Relaxed crystal structures

B5CN4 (Pmma), relaxed in r2SCAN:
{"group": "Pmma", "cell": {"a": 2.533, "b": 2.546, "c": 18.72}, "sites": [["C", "2e", 0.25, 0, 0.0216], ["B", "2f", 0.25, 0.5, 0.0798], ["N", "2f", 0.25, 0.5, 0.8724], ["B", "2e", 0.25, 0, 0.8243], ["N", "2e", 0.25, 0, 0.2244], ["B", "2f", 0.25, 0.5, 0.2723], ["N", "2f", 0.25, 0.5, 0.6789], ["B", "2e", 0.25, 0, 0.6312], ["N", "2e", 0.25, 0, 0.4181], ["B", "2f", 0.25, 0.5, 0.4647]]}

B5CN4 (Pmma), relaxed in PBEsol:
{"group": "Pmma", "cell": {"a": 2.529, "b": 2.541, "c": 18.706}, "sites": [["C", "2e", 0.25, 0, 0.0215], ["B", "2f", 0.25, 0.5, 0.0798], ["N", "2f", 0.25, 0.5, 0.8724], ["B", "2e", 0.25, 0, 0.8243], ["N", "2e", 0.25, 0, 0.2244], ["B", "2f", 0.25, 0.5, 0.2723], ["N", "2f", 0.25, 0.5, 0.6789], ["B", "2e", 0.25, 0, 0.6312], ["N", "2e", 0.25, 0, 0.4182], ["B", "2f", 0.25, 0.5, 0.4647]]}

Hf5ZrN4 (Pmmm), relaxed in r2SCAN:
{"group": "Pmmm", "cell": {"a": 3.236, "b": 9.821, "c": 4.422}, "sites": [["Zr", "1c", 0, 0, 0.5], ["Hf", "1f", 0.5, 0.5, 0], ["Hf", "2n", 0, 0.3234, 0.5], ["Hf", "2o", 0.5, 0.1784, 0], ["N", "2m", 0, 0.3366, 0], ["N", "2p", 0.5, 0.1688, 0.5]]}

ScTi5N4 (Pmmm), relaxed in r2SCAN:
{"group": "Pmmm", "cell": {"a": 3.067, "b": 9.357, "c": 4.125}, "sites": [["Sc", "1c", 0, 0, 0.5], ["Ti", "1f", 0.5, 0.5, 0], ["Ti", "2n", 0, 0.3213, 0.5], ["Ti", "2o", 0.5, 0.1948, 0], ["N", "2m", 0, 0.3413, 0], ["N", "2p", 0.5, 0.1719, 0.5]]}

Ti5NbN4 (Pmmm), relaxed in r2SCAN:
{"group": "Pmmm", "cell": {"a": 3.02, "b": 9.182, "c": 4.152}, "sites": [["Nb", "1c", 0, 0, 0.5], ["Ti", "1f", 0.5, 0.5, 0], ["Ti", "2n", 0, 0.3205, 0.5], ["Ti", "2o", 0.5, 0.1819, 0], ["N", "2m", 0, 0.3382, 0], ["N", "2p", 0.5, 0.1717, 0.5]]}

ScTi5N4 (C2/m), relaxed in r2SCAN:
{"group": "C2/m", "cell": {"a": 10.217, "b": 3.066, "c": 8.25, "beta": 113.84}, "sites": [["Sc", "2a", 0, 0, 0], ["Ti", "2c", 0, 0, 0.5], ["Ti", "4i", 0.3164, 0, 0.1587], ["Ti", "4i", 0.3104, 0, 0.6549], ["N", "4i", 0.6691, 0, 0.0851], ["N", "4i", 0.661, 0, 0.5799]]}

ScTi5N4 (Fddd), relaxed in PBEsol:
{"group": "Fddd", "origin": 1, "cell": {"a": 6.092, "b": 18.505, "c": 8.217}, "sites": [["Sc", "8a", 0, 0, 0], ["Ti", "8b", 0, 0, 0.5], ["Ti", "16f", 0, 0.1562, 0], ["Ti", "16f", 0, 0.343, 0], ["N", "32h", 0.2551, 0.0824, 0]]}

ScTi5N4 (P-1), relaxed in PBEsol:
{"group": "P-1", "cell": {"a": 7.346, "b": 7.344, "c": 5.29, "alpha": 88.76, "beta": 62.89, "gamma": 67.99}, "sites": [["Sc", "2i", 0.1269, 0.126, -0.0002], ["Ti", "2i", 0.3772, 0.3763, 0.0001], ["Ti", "2i", 0.8912, 0.204, 0.6281], ["Ti", "2i", 0.1423, 0.454, 0.6238], ["Ti", "2i", 0.3891, 0.7026, 0.6241], ["Ti", "2i", 0.6382, 0.9524, 0.6285], ["N", "2i", 0.8738, 0.0422, 0.3359], ["N", "2i", 0.1293, 0.2942, 0.3291], ["N", "2i", 0.3788, 0.5403, 0.3234], ["N", "2i", 0.6238, 0.7878, 0.3292]]}

ScTi5N4 (P-1), relaxed in r2SCAN:
{"group": "P-1", "cell": {"a": 7.391, "b": 7.391, "c": 5.332, "alpha": 88.69, "beta": 62.97, "gamma": 67.85}, "sites": [["Sc", "2i", 0.1269, 0.1261, 0.9998], ["Ti", "2i", 0.3772, 0.3763, 0.0001], ["Ti", "2i", 0.8907, 0.2041, 0.6285], ["Ti", "2i", 0.1419, 0.4539, 0.6245], ["Ti", "2i", 0.3892, 0.7027, 0.6248], ["Ti", "2i", 0.6381, 0.9526, 0.6289], ["N", "2i", 0.8738, 0.0423, 0.336], ["N", "2i", 0.1289, 0.2942, 0.3298], ["N", "2i", 0.3785, 0.5403, 0.3243], ["N", "2i", 0.6238, 0.788, 0.3299]]}
